Relaxed point defects in Sc3AlO6 (R-3)

Each is one defect in a periodic cell, named by the atoms that it adds and removes. Nearby atoms may have rearranged, and its site needn't be the most stable one. Unless it was free, the lattice is the bulk crystal's, which may come from another functional.

O in place of one Sc atom (Al8O49Sc23, charge -5), loosely relaxed in r2SCAN:
80
Lattice="0 0 -10.0985 -8.6811 5.0121 -3.3662 8.6811 5.0121 -3.3662" pbc="T T T"
O 0.53 8.643 -15.72
Sc -1.363 8.404 -14.792
O 2.514 7.728 -14.302
O -3.649 6.053 -14.13
O -0.919 8.691 -12.778
O -4.974 4.052 -12.746
O 3.736 4.102 -12.739
O 7.104 5.107 -12.448
O -1.382 5.275 -12.361
O 0.637 3.642 -12.302
O 1.038 6.205 -12.317
Sc -3.485 5.535 -12.168
Sc 5.213 5.797 -12.156
Sc 2.482 7.794 -12.205
Al 4.388 2.581 -11.75
Al -4.3 2.506 -11.555
Sc -1.271 3.357 -11.406
Sc -6.566 4.71 -11.422
Sc -0.691 7.039 -11.411
Sc 2.212 4.711 -11.34
O -5.224 6.32 -11.242
O -2.794 7.297 -11.246
O -3.183 3.974 -10.95
O 3.408 6.279 -10.932
O 0.73 8.475 -10.767
O 2.759 2.74 -10.738
O 5.358 3.84 -10.72
Al -0.032 0.061 -10.058
Al -4.313 7.452 -10.081
O -4.3 2.536 -9.547
O -0.989 3.833 -9.501
O -6.913 4.786 -9.37
O 1.616 4.797 -9.409
O -0.622 6.546 -9.421
O 1.047 1.127 -9.033
O -3.741 6.031 -8.922
Sc -2.972 3.936 -8.782
Sc 5.727 4.192 -8.759
Sc 0.838 8.007 -8.784
Sc 2.105 2.786 -8.742
O 4.926 6.1 -8.722
O 2.901 7.697 -8.717
Al -0.017 4.949 -8.403
Al -8.587 4.978 -8.375
Sc 2.974 5.747 -7.976
Sc -2.158 7.134 -8.047
O 3.807 3.834 -7.889
Sc -5.622 5.791 -7.943
O -0.875 8.812 -7.94
O -2.812 2.301 -7.535
O -4.941 3.947 -7.528
O 7.104 5.102 -7.378
O -1.595 5.204 -7.356
O 0.965 6.352 -7.44
O 0.832 3.656 -7.348
Al -4.31 2.494 -6.526
O 3.339 6.149 -6.026
O -5.264 6.287 -5.984
O -2.686 7.319 -6.048
O -0.533 1.464 -5.852
O 5.293 3.597 -5.583
O 2.896 2.66 -5.541
Sc 0.788 2.94 -5.517
Sc 1.324 6.7 -5.471
O -3.389 3.694 -5.359
Sc -2.111 5.323 -5.403
Sc 6.592 5.292 -5.428
Sc -2.086 2.142 -4.671
Sc 3.582 4.48 -4.663
Sc -5.115 4.547 -4.604
O -7.174 4.811 -4.569
O -0.85 3.836 -4.525
O 1.524 4.797 -4.533
O -0.539 6.409 -4.541
O 5.073 5.823 -4.207
O 1.092 1.242 -3.942
Al 0.088 5.023 -3.383
O -2.625 2.28 -2.673
Sc 1.405 1.711 -2.01
O -0.522 1.394 -1.189

O in place of one Sc atom (Al8O49Sc23, charge +2, atomic moments summing to 2.6 μB), loosely relaxed in r2SCAN:
80
Lattice="0 0 -10.0985 -8.6811 5.0121 -3.3662 8.6811 5.0121 -3.3662" pbc="T T T"
O 0.579 8.64 -15.657
Al 4.337 7.51 -15.111
Sc -1.328 8.307 -14.739
O 2.722 7.713 -14.13
O 3.703 4.001 -12.783
O -4.977 4.015 -12.748
O -0.95 8.721 -12.747
O 7.151 5.077 -12.407
O 0.584 3.621 -12.322
O -1.476 5.201 -12.322
O 0.954 6.18 -12.309
Sc 5.159 5.407 -12.207
Sc -3.547 5.509 -12.162
Sc 2.248 7.794 -12.166
Al 0.068 9.861 -11.66
Sc -1.344 3.287 -11.459
Sc -6.527 4.66 -11.381
Sc 2.168 4.692 -11.395
Sc -0.788 6.976 -11.395
O -5.278 6.336 -11.267
O 3.53 6.35 -11.269
O -2.84 7.31 -11.268
O 2.685 2.689 -10.791
O 5.338 3.805 -10.761
O -3.308 3.82 -10.75
O 0.703 8.443 -10.73
Al 4.28 7.527 -10.007
O -0.88 3.909 -9.513
O -7.053 4.784 -9.39
O 1.701 4.887 -9.425
O -0.653 6.508 -9.404
O 0.963 1.183 -9.083
O -3.77 6.132 -8.944
O 4.902 6.148 -8.915
O 2.846 7.746 -8.894
Sc 2.198 2.882 -8.801
Sc 5.698 4.203 -8.801
Sc -2.945 4.279 -8.796
Sc 0.805 7.998 -8.747
Al 0.049 5.058 -8.377
Sc -5.675 5.819 -8.059
Sc 3.007 5.821 -7.998
Sc -2.205 7.217 -8.012
O -4.793 3.847 -7.916
O 3.789 3.898 -7.897
O -0.918 8.841 -7.944
O -2.69 2.253 -7.845
O -1.288 1.983 -7.627
O 0.737 3.584 -7.452
O 7.1 5.289 -7.482
O -1.621 5.22 -7.406
O 0.992 6.35 -7.397
Al 4.345 2.509 -6.752
O -1.002 1.705 -6.343
O -5.372 6.188 -6.077
O 3.352 6.197 -6.026
O -2.716 7.313 -6.042
O 2.862 2.698 -5.577
O -3.442 3.704 -5.564
O 5.264 3.69 -5.59
Sc 0.822 3.055 -5.497
Sc 6.527 5.324 -5.455
Sc -2.141 5.339 -5.434
Sc 1.351 6.719 -5.416
Al -4.347 7.5 -5.044
Sc 3.55 4.514 -4.674
Sc -2.295 2.252 -4.581
Sc -5.152 4.551 -4.622
O 1.483 4.786 -4.559
O -0.914 3.794 -4.547
O -7.209 4.843 -4.482
O -0.557 6.378 -4.525
O 0.899 1.342 -4.177
O 4.994 5.986 -4.058
O -3.711 5.999 -4.05
Al 0.016 4.996 -3.378
Al 8.617 5.015 -3.382
O -2.741 2.316 -2.654
Sc 1.326 1.707 -2.109
O -0.583 1.384 -1.219

O in place of one Sc atom (Al8O49Sc23, charge -2, atomic moments summing to 0.9 μB), loosely relaxed in r2SCAN:
80
Lattice="0 0 -10.0985 -8.6811 5.0121 -3.3662 8.6811 5.0121 -3.3662" pbc="T T T"
O 0.57 8.626 -15.675
Sc -1.345 8.356 -14.773
O 2.707 7.699 -14.159
O -5.001 4.032 -12.781
O 3.725 4.032 -12.788
O -0.95 8.684 -12.758
O 7.112 5.031 -12.484
O 0.568 3.631 -12.33
O -1.497 5.214 -12.347
O 0.913 6.192 -12.325
Sc -3.555 5.509 -12.155
Sc 5.231 5.527 -12.168
Sc 2.234 7.816 -12.18
Al -4.347 2.517 -11.782
Al 4.34 2.522 -11.776
Al 0.08 9.934 -11.729
Sc -1.33 3.336 -11.363
Sc -6.562 4.729 -11.407
Sc 2.157 4.697 -11.406
Sc -0.792 7.005 -11.395
O -2.842 7.33 -11.277
O -5.25 6.342 -11.233
O 3.398 6.332 -11.249
O 2.7 2.724 -10.803
O -3.365 3.826 -10.784
O 5.329 3.82 -10.766
O 0.686 8.469 -10.784
Al -0.018 0.062 -10.067
Al 4.295 7.525 -10.077
O -0.972 3.924 -9.534
O 1.638 4.859 -9.456
O -6.991 4.779 -9.394
O -0.654 6.587 -9.406
O 1.033 1.125 -9.019
O -3.737 6.139 -8.941
O 4.809 6.147 -8.868
O 2.848 7.737 -8.908
Sc 2.088 2.797 -8.787
Sc -2.881 4.186 -8.793
Sc 5.703 4.253 -8.816
Sc 0.798 8.022 -8.787
Al 0.006 5.019 -8.42
Sc -5.65 5.819 -8.043
Sc 2.946 5.78 -8.022
Sc -2.178 7.221 -8.032
O -0.899 8.859 -7.965
O -2.99 2.332 -7.944
O -4.915 3.907 -7.873
O 3.788 3.88 -7.922
O 0.818 3.696 -7.375
O -1.612 5.238 -7.396
O 7.094 5.247 -7.43
O 0.969 6.395 -7.422
Al 4.356 2.523 -6.749
O -1.723 1.32 -6.537
O -0.38 1.397 -6.107
O -5.315 6.215 -6.055
O 3.34 6.198 -6.049
O -2.714 7.304 -6.045
O 2.893 2.724 -5.556
O -3.436 3.704 -5.558
O 5.27 3.713 -5.582
Sc 0.85 3.073 -5.524
Sc -2.15 5.34 -5.44
Sc 6.552 5.348 -5.42
Sc 1.344 6.726 -5.442
Sc -5.16 4.537 -4.661
Sc 3.567 4.543 -4.654
Sc -2.225 2.222 -4.647
O -0.902 3.808 -4.575
O -7.205 4.823 -4.577
O -0.565 6.386 -4.551
O 1.498 4.816 -4.526
O 1.016 1.301 -4.074
O 4.983 6.027 -4.064
O -3.707 6.014 -4.04
Al 0.001 5.005 -3.385
O -2.738 2.319 -2.692
Sc 1.35 1.705 -2.081
O -0.56 1.411 -1.197

O in place of one Sc atom (Al8O49Sc23, charge -4, atomic moments summing to 0.9 μB), loosely relaxed in r2SCAN:
80
Lattice="0 0 -10.0985 -8.6811 5.0121 -3.3662 8.6811 5.0121 -3.3662" pbc="T T T"
O 0.577 8.631 -15.679
Sc -1.339 8.382 -14.774
O 2.709 7.702 -14.244
O -3.651 6.05 -14.133
O -0.928 8.682 -12.764
O 3.754 4.111 -12.745
O 7.119 5.089 -12.447
O -1.404 5.257 -12.351
O 0.62 3.641 -12.302
O 1.023 6.21 -12.322
Sc -3.494 5.52 -12.175
Sc 5.223 5.677 -12.169
Sc 2.436 7.804 -12.148
Al 4.39 2.578 -11.745
Sc -1.292 3.343 -11.41
Sc -6.523 4.698 -11.408
Sc -0.704 7.032 -11.396
Sc 2.193 4.706 -11.336
O -5.213 6.311 -11.239
O -2.798 7.29 -11.24
O -3.267 3.888 -10.943
O 3.372 6.261 -10.897
O 0.721 8.469 -10.763
O 2.756 2.748 -10.742
O 5.369 3.843 -10.73
Al -0.008 0.057 -10.051
Al -4.311 7.462 -10.081
Al 4.337 7.508 -9.891
O -1 3.869 -9.524
O -6.925 4.769 -9.374
O 1.597 4.788 -9.407
O -0.624 6.556 -9.402
O -4.218 2.54 -9.264
O 1.068 1.107 -9.021
O -3.739 6.043 -8.922
Sc -2.914 4.051 -8.805
Sc 5.729 4.191 -8.756
O 4.939 6.102 -8.754
Sc 0.837 8.006 -8.774
Sc 2.106 2.777 -8.743
O 2.894 7.687 -8.695
Al -8.6 4.978 -8.377
Al -0.01 4.958 -8.393
Sc 2.965 5.733 -8.02
Sc -2.154 7.157 -8.028
O 3.81 3.831 -7.895
Sc -5.638 5.806 -7.944
O -0.868 8.817 -7.919
O -2.872 2.316 -7.599
O -5.012 3.973 -7.458
O 0.815 3.64 -7.359
O 7.101 5.105 -7.36
O -1.608 5.199 -7.367
O 0.965 6.344 -7.41
O 3.358 6.158 -6.072
O -5.273 6.32 -5.995
O -2.674 7.317 -6.038
O -0.554 1.461 -5.875
O 5.292 3.617 -5.561
O 2.896 2.674 -5.548
Sc 0.784 2.941 -5.527
O -3.377 3.686 -5.389
Sc -2.105 5.321 -5.4
Sc 6.587 5.294 -5.409
Sc 1.365 6.707 -5.449
Sc -2.083 2.138 -4.69
Sc 3.577 4.497 -4.663
Sc -5.118 4.565 -4.675
O -7.178 4.82 -4.577
O -0.846 3.834 -4.529
O 1.535 4.806 -4.532
O -0.524 6.405 -4.541
O 5.031 5.925 -4.191
O 1.078 1.249 -3.958
Al 0.083 5.019 -3.383
O -2.639 2.278 -2.713
O -4.97 4.042 -2.714
Sc 1.393 1.717 -2.019
Al -4.289 2.497 -1.738
O -0.533 1.398 -1.18

O in place of one Al atom (Al7O49Sc24, charge +1), loosely relaxed in r2SCAN:
80
Lattice="0 0 -10.0985 -8.6811 5.0121 -3.3662 8.6811 5.0121 -3.3662" pbc="T T T"
O 0.573 8.625 -15.659
Sc -1.362 8.3 -14.782
O 2.735 7.666 -14.191
O 3.657 4.021 -12.797
O -1.16 8.482 -12.818
O 0.569 3.62 -12.32
O -1.493 5.22 -12.316
O 7.176 5.212 -12.29
O 0.908 6.254 -12.288
Sc 2.262 7.864 -12.266
Sc -3.567 5.498 -12.201
Sc 5.118 5.495 -12.155
Sc -0.869 6.998 -11.451
Sc -1.354 3.324 -11.42
Sc -6.514 4.699 -11.411
Sc 2.132 4.727 -11.403
O -5.253 6.344 -11.312
O 3.421 6.334 -11.265
O -2.887 7.296 -11.239
O -0.042 9.995 -11.207
O 2.693 2.716 -10.769
O -3.354 3.806 -10.826
O 5.262 3.813 -10.824
O 0.517 8.775 -10.677
Al 4.34 7.507 -10.116
Al -0.003 0.003 -10.026
O -0.99 3.734 -9.454
O -6.781 4.78 -9.456
O 1.641 4.837 -9.428
O -0.585 6.603 -9.429
O -3.783 6.131 -8.955
O 2.828 7.714 -8.962
O 0.911 1.194 -8.916
Sc 5.661 4.128 -8.902
O 4.943 6.104 -8.922
Sc 2.184 2.833 -8.787
Sc -2.997 4.194 -8.835
Sc 0.795 7.979 -8.603
Al 0.004 5.03 -8.454
Sc -5.658 5.783 -8.087
Sc -2.216 7.195 -8.057
Sc -0.825 2.04 -8.038
Sc 3.014 5.804 -8.038
O -2.884 2.308 -7.946
O -4.891 3.885 -7.868
O 3.766 3.886 -7.907
O -0.931 8.838 -7.829
O 0.66 3.543 -7.453
O -1.634 5.225 -7.46
O 0.989 6.324 -7.398
O 7.329 5.183 -7.307
Al 4.319 2.503 -6.75
O -0.781 1.759 -6.082
O -5.414 6.223 -6.063
O 3.358 6.172 -6.065
O -2.746 7.308 -6.088
O 2.815 2.691 -5.565
O -3.428 3.686 -5.587
O 5.261 3.712 -5.603
Sc 0.728 3.018 -5.515
Sc -2.145 5.341 -5.469
Sc 1.353 6.698 -5.419
Sc 6.502 5.335 -5.234
Al 4.348 7.494 -5.093
Sc -2.197 2.253 -4.719
Sc -5.136 4.518 -4.693
Sc 3.508 4.5 -4.674
O -0.569 6.383 -4.575
O -0.934 3.857 -4.499
O -7.198 4.807 -4.475
O 1.47 4.805 -4.531
O -3.714 6.003 -4.092
O 0.907 1.217 -3.982
O 4.973 5.995 -4.033
Al -0.002 5.026 -3.38
O -2.681 2.206 -2.697
O -4.964 3.99 -2.727
Sc 1.361 1.717 -1.899
Al 4.307 2.503 -1.726
O -0.566 1.395 -1.104

O in place of one Al atom (Al7O49Sc24, charge -1), loosely relaxed in r2SCAN:
80
Lattice="0 0 -10.0985 -8.6811 5.0121 -3.3662 8.6811 5.0121 -3.3662" pbc="T T T"
O 0.584 8.632 -15.685
Sc -1.349 8.297 -14.814
O 2.724 7.675 -14.177
Al 0 5.025 -13.466
O -1.145 8.431 -12.877
O -1.5 5.22 -12.315
O 7.189 5.219 -12.321
O 0.907 6.258 -12.299
O 0.549 3.687 -12.232
Sc -3.558 5.488 -12.195
Sc 5.122 5.502 -12.174
Sc 2.205 7.923 -12.228
Sc -1.343 3.315 -11.412
Sc -6.513 4.705 -11.411
Sc 2.146 4.73 -11.413
Sc -0.861 7.011 -11.446
O -5.245 6.348 -11.344
O 3.42 6.35 -11.282
O -2.882 7.285 -11.252
O 5.29 3.834 -10.853
O 2.718 2.727 -10.796
O -3.362 3.803 -10.813
O 0.494 8.546 -10.699
O -0.119 9.92 -10.709
Al 0.023 0.02 -10.076
Al 4.338 7.513 -10.121
O -6.783 4.822 -9.468
O -1.01 3.725 -9.448
O 1.645 4.851 -9.441
O -0.638 6.538 -9.402
O -3.79 6.137 -8.965
O 2.842 7.704 -8.952
O 0.92 1.19 -8.931
Sc 5.72 4.128 -8.908
O 4.945 6.104 -8.944
Sc 2.193 2.831 -8.819
Sc -3.027 4.207 -8.822
Sc 0.788 7.974 -8.669
Al -0.004 5.009 -8.447
Sc 3.024 5.799 -8.054
Sc -5.732 5.89 -8.058
Sc -2.22 7.179 -8.059
Sc -0.814 2.041 -8.042
O -2.891 2.31 -7.955
O 3.802 3.892 -7.965
O -4.915 3.908 -7.852
O -0.924 8.823 -7.843
O 0.671 3.526 -7.489
O -1.649 5.193 -7.432
O 0.992 6.313 -7.408
O 7.069 4.944 -7.332
Al 4.34 2.517 -6.775
O -0.785 1.754 -6.099
O 3.365 6.176 -6.075
O -2.722 7.299 -6.084
O -5.29 6.162 -6.019
O 2.87 2.761 -5.693
O -3.411 3.661 -5.572
O 5.265 3.695 -5.571
Sc 0.757 3.008 -5.469
Sc -2.145 5.322 -5.447
Sc 1.36 6.703 -5.427
Sc 6.527 5.32 -5.308
Al -4.347 7.51 -5.082
Al 4.349 7.496 -5.084
Sc -2.166 2.201 -4.718
Sc -5.129 4.52 -4.699
Sc 3.518 4.494 -4.689
O -0.552 6.373 -4.597
O -0.936 3.856 -4.483
O -7.189 4.803 -4.524
O 1.483 4.823 -4.514
O -3.676 6.007 -4.056
O 4.977 5.994 -4.056
O 1.219 1.733 -3.992
O -2.674 2.228 -2.696
O -4.96 3.985 -2.72
O 3.672 4.008 -2.721
Sc 1.376 1.742 -2.058
O -0.554 1.393 -1.147

O in place of one Al atom (Al7O49Sc24, charge -5), loosely relaxed in r2SCAN:
80
Lattice="0 0 -10.0985 -8.6811 5.0121 -3.3662 8.6811 5.0121 -3.3662" pbc="T T T"
O 0.558 8.488 -15.506
Sc -1.315 8.277 -14.708
O 2.691 7.701 -14.142
Al 0.023 4.95 -13.395
O -5.055 4.018 -12.788
O 3.789 3.994 -12.763
O -0.923 8.605 -12.697
Sc 5.306 5.691 -12.294
O 0.962 6.202 -12.283
O 0.682 3.692 -12.21
O -1.459 5.171 -12.246
Sc 2.212 7.848 -12.173
Sc -3.527 5.447 -12.143
Al 0.01 10.011 -11.772
Sc -6.666 4.702 -11.506
O 7.046 5.139 -11.51
Sc -1.335 3.142 -11.351
Sc 2.262 4.676 -11.395
O -5.199 6.323 -11.276
O 3.497 6.358 -11.304
Sc -0.753 6.99 -11.349
O -2.816 7.277 -11.222
O 2.736 2.663 -10.779
O -3.414 3.828 -10.771
O 0.696 8.518 -10.741
O 5.267 3.557 -10.613
O -1.801 1.54 -10.108
Al -4.305 7.509 -10.104
O -7.041 4.78 -9.452
O -0.922 3.843 -9.431
O 1.71 4.839 -9.42
O -0.624 6.538 -9.386
O -3.75 6.12 -8.946
O 4.927 6.107 -8.949
O 2.89 7.687 -8.942
O 1.008 1.284 -8.848
Sc 2.241 2.822 -8.787
Sc -2.929 4.213 -8.824
Sc 5.731 4.172 -8.807
Sc 0.768 8.151 -8.689
Al 0.033 5.05 -8.408
Sc -0.789 1.93 -8.257
Sc -5.661 5.805 -8.075
Sc 3.001 5.829 -8.042
Sc -2.181 7.218 -8.015
O -4.91 3.907 -7.882
O 3.821 3.898 -7.869
O -0.993 8.789 -7.95
O -2.85 2.44 -7.846
O 0.68 3.58 -7.414
O -1.614 5.223 -7.384
O 7.039 5.161 -7.425
O 0.98 6.368 -7.417
Al -4.305 2.503 -6.727
O -5.197 6.218 -6.116
O 3.262 6.188 -6.089
O -0.612 1.515 -6.029
O -2.651 7.29 -6.012
O 2.85 2.67 -5.644
Sc 0.775 2.949 -5.489
O -3.383 3.647 -5.548
O 5.232 3.67 -5.537
Sc -2.118 5.278 -5.409
Sc 1.32 6.669 -5.398
Sc 6.605 5.381 -5.197
Al 4.259 7.51 -5.07
Al -4.293 7.484 -5.031
Sc -5.108 4.501 -4.69
Sc 3.522 4.464 -4.663
O -7.046 4.835 -4.693
Sc -2.163 2.105 -4.594
O -0.895 3.756 -4.462
O 1.487 4.739 -4.489
O -0.566 6.278 -4.476
O 1.109 1.302 -4.139
O -3.656 5.898 -4.051
O 4.704 5.97 -4.123
O -2.875 2.33 -2.703
O -0.501 1.51 -2.09
Sc 1.405 1.671 -2.111

O in place of one Al atom (Al7O49Sc24, charge -2, atomic moments summing to 0.9 μB), loosely relaxed in r2SCAN:
80
Lattice="0 0 -10.0985 -8.6811 5.0121 -3.3662 8.6811 5.0121 -3.3662" pbc="T T T"
O 0.593 8.634 -15.662
Sc -1.338 8.304 -14.801
O 2.738 7.666 -14.216
Al -8.656 5.013 -13.436
O -1.148 8.473 -12.861
O 0.946 6.195 -12.407
O 0.553 3.657 -12.262
O -1.465 5.238 -12.307
O 7.197 5.217 -12.296
Sc -3.509 5.513 -12.181
Sc 5.131 5.51 -12.188
Sc 2.209 7.903 -12.201
Sc -1.334 3.337 -11.402
Sc -6.485 4.693 -11.41
Sc 2.141 4.726 -11.433
Sc -0.729 7.066 -11.431
O 3.428 6.34 -11.285
O -5.219 6.357 -11.35
O -2.845 7.311 -11.23
O 5.274 3.831 -10.887
O 2.715 2.726 -10.799
O -3.354 3.826 -10.795
O 0.85 8.203 -10.717
Al -4.328 7.519 -10.128
Al 4.338 7.512 -10.12
O -6.758 4.82 -9.49
O 1.639 4.846 -9.457
O -0.999 3.726 -9.43
O -0.686 6.527 -9.383
Sc 5.67 4.102 -8.955
O 4.922 6.105 -8.992
O 0.933 1.183 -8.923
O -3.791 6.136 -8.946
O 2.904 7.709 -8.88
Sc 2.194 2.827 -8.817
Sc -3.016 4.219 -8.81
Sc 0.814 7.981 -8.776
Al 0.002 5.018 -8.436
Sc -5.751 5.843 -8.059
Sc 3.016 5.805 -8.058
Sc -2.201 7.185 -8.052
Sc -0.808 2.038 -8.04
O -2.885 2.31 -7.969
O 3.795 3.886 -7.951
O -4.887 3.904 -7.847
O -0.922 8.823 -7.822
O 0.685 3.52 -7.483
O -1.638 5.184 -7.414
O 6.72 5.155 -7.409
O 1.007 6.307 -7.422
O 8.068 5.042 -7.045
O -0.811 1.767 -6.101
O 3.395 6.174 -6.089
O -2.725 7.299 -6.078
O -5.303 6.17 -6.024
O 2.868 2.734 -5.664
O -3.41 3.685 -5.582
O 5.274 3.688 -5.556
Sc 0.751 2.97 -5.469
Sc -2.141 5.334 -5.448
Sc 1.37 6.704 -5.443
Sc 6.55 5.331 -5.335
Al -4.357 7.507 -5.098
Sc -2.201 2.24 -4.733
Sc -5.134 4.525 -4.686
Sc 3.525 4.498 -4.708
O 1.48 4.795 -4.574
O -0.55 6.377 -4.616
O -0.934 3.859 -4.492
O -7.194 4.809 -4.528
O -3.669 6.022 -4.052
O 4.994 6.001 -4.062
O 1.143 1.621 -3.998
Al 0.008 5.018 -3.391
O -2.652 2.295 -2.674
O -4.93 4.007 -2.719
O 3.665 4.014 -2.737
Sc 1.358 1.724 -2.059
Al -4.317 2.497 -1.716
O -0.558 1.411 -1.088

O in place of one Al atom (Al7O49Sc24, charge -4, atomic moments summing to 0.9 μB), loosely relaxed in r2SCAN:
80
Lattice="0 0 -10.0985 -8.6811 5.0121 -3.3662 8.6811 5.0121 -3.3662" pbc="T T T"
O 0.582 8.493 -15.503
Al -4.304 7.486 -15.12
Al 4.297 7.497 -15.126
Sc -1.28 8.294 -14.744
O 2.724 7.688 -14.123
Al 0.022 4.974 -13.417
O -5.029 4.013 -12.774
O 3.707 3.973 -12.758
O -0.956 8.634 -12.723
O -1.469 5.21 -12.273
O 0.945 6.207 -12.286
O 0.65 3.687 -12.227
Sc 2.205 7.847 -12.168
Sc -3.537 5.459 -12.138
Sc 5.17 5.491 -12.128
Al 0.005 10.018 -11.774
O 7.056 5.151 -11.677
Sc -6.647 4.7 -11.494
Sc -1.326 3.231 -11.42
Sc 2.197 4.676 -11.367
O -5.203 6.325 -11.262
O 3.447 6.334 -11.253
Sc -0.762 7.012 -11.35
O -2.827 7.294 -11.229
O 2.729 2.663 -10.757
O -3.373 3.814 -10.776
O 5.231 3.703 -10.688
O 0.679 8.521 -10.747
O -1.525 1.503 -10.323
Al -4.316 7.511 -10.094
O -0.941 3.827 -9.437
O -7.044 4.787 -9.44
O 1.693 4.831 -9.398
O -0.62 6.527 -9.392
O 4.936 6.111 -8.963
O -3.76 6.115 -8.947
O 2.9 7.688 -8.926
O 1.014 1.278 -8.819
Sc 2.23 2.825 -8.759
Sc -2.94 4.206 -8.819
Sc 5.722 4.178 -8.798
Sc 0.771 8.145 -8.689
Al 0.025 5.043 -8.406
Sc -0.778 1.936 -8.246
Sc -5.672 5.807 -8.067
Sc 3.003 5.833 -8.028
Sc -2.184 7.208 -8.018
O -0.996 8.774 -7.975
O -2.875 2.37 -7.937
O -4.913 3.898 -7.884
O 3.819 3.904 -7.865
O 0.659 3.569 -7.407
O -1.621 5.221 -7.385
O 7.035 5.173 -7.423
O 0.997 6.36 -7.406
Al -4.31 2.505 -6.739
O -5.201 6.213 -6.103
O -0.628 1.513 -6.039
O 3.31 6.169 -6.047
O -2.663 7.312 -6.009
O 2.844 2.68 -5.623
O -3.374 3.654 -5.581
Sc 0.77 2.956 -5.476
O 5.216 3.667 -5.53
Sc -2.119 5.296 -5.413
Sc 1.341 6.674 -5.394
Sc 6.573 5.335 -5.257
Sc -5.099 4.489 -4.675
O -7.034 4.836 -4.682
Sc -2.174 2.118 -4.614
Sc 3.527 4.484 -4.648
O -0.906 3.764 -4.457
O 1.486 4.748 -4.494
O -0.562 6.293 -4.501
O 1.081 1.31 -4.107
O -3.66 5.944 -4.037
O 4.811 5.957 -4.013
O -2.855 2.311 -2.699
Sc 1.457 1.669 -2.08
O -0.487 1.478 -2.022

Sc in place of one O atom (Al8O47Sc25, charge +1, atomic moments summing to 1.7 μB), loosely relaxed in r2SCAN:
80
Lattice="0 0 -10.0985 -8.6811 5.0121 -3.3662 8.6811 5.0121 -3.3662" pbc="T T T"
O 0.58 8.643 -15.657
Sc -1.334 8.24 -14.801
O -3.672 6.031 -14.134
O 2.722 7.711 -14.138
Al -8.662 5.016 -13.445
O -4.984 4.025 -12.773
O 3.707 4.019 -12.795
O -0.967 8.705 -12.776
O 0.585 3.637 -12.297
O -1.468 5.23 -12.328
Sc 5.088 5.502 -12.253
O 0.938 6.204 -12.303
O 7.237 5.237 -12.193
Sc -3.536 5.486 -12.163
Sc 2.231 7.833 -12.163
Al -4.343 2.517 -11.761
Al 4.356 2.523 -11.764
Sc -1.338 3.357 -11.418
Sc -6.528 4.703 -11.371
Sc 2.157 4.709 -11.393
Sc -0.766 7.009 -11.39
O 3.459 6.342 -11.279
O -5.244 6.328 -11.247
O -2.843 7.222 -11.173
O 2.741 2.737 -10.774
O -3.356 3.832 -10.76
O 0.68 8.5 -10.751
O 5.368 3.88 -10.732
Sc 6.835 5.626 -10.057
Al -4.366 7.458 -10.038
O -0.968 3.872 -9.49
O -6.979 4.802 -9.369
O 1.676 4.858 -9.418
O -0.622 6.589 -9.394
O 0.989 1.2 -8.984
O 4.948 6.13 -8.959
O -3.775 6.134 -8.869
O 2.879 7.734 -8.928
Sc 2.248 2.841 -8.801
Sc -2.99 4.23 -8.791
Sc 0.82 8.033 -8.769
Sc 5.587 4.052 -8.609
Al 0.037 5.092 -8.42
Sc -0.667 2.229 -8.294
Al -8.563 4.976 -8.312
Sc -5.672 5.818 -7.979
Sc 3.006 5.848 -8.031
Sc -2.181 7.223 -8.033
O -2.798 2.297 -7.902
O -4.876 3.889 -7.88
O -0.926 8.879 -7.864
O 3.727 3.883 -7.804
O 0.69 3.542 -7.451
O 7.046 5.277 -7.518
O -1.605 5.238 -7.416
O 1.016 6.363 -7.412
Al -4.328 2.526 -6.733
O 3.375 6.216 -6.054
O -5.328 6.213 -6.013
O -2.706 7.339 -6.044
O -3.432 3.728 -5.565
O 5.283 3.699 -5.611
O 2.856 2.68 -5.536
Sc 0.776 2.973 -5.466
Sc -2.126 5.336 -5.45
Sc 6.555 5.35 -5.451
Sc 1.381 6.713 -5.429
Sc 3.537 4.506 -4.7
Sc -2.258 2.338 -4.554
Sc -5.137 4.549 -4.648
O -0.9 3.841 -4.523
O -7.199 4.825 -4.534
O 1.502 4.811 -4.545
O -0.537 6.379 -4.547
O 5.003 5.986 -4.09
O 0.981 1.331 -4.023
Al 0.033 5.015 -3.376
O -2.697 2.332 -2.61
Sc 1.357 1.724 -2.036
O -0.58 1.421 -1.095
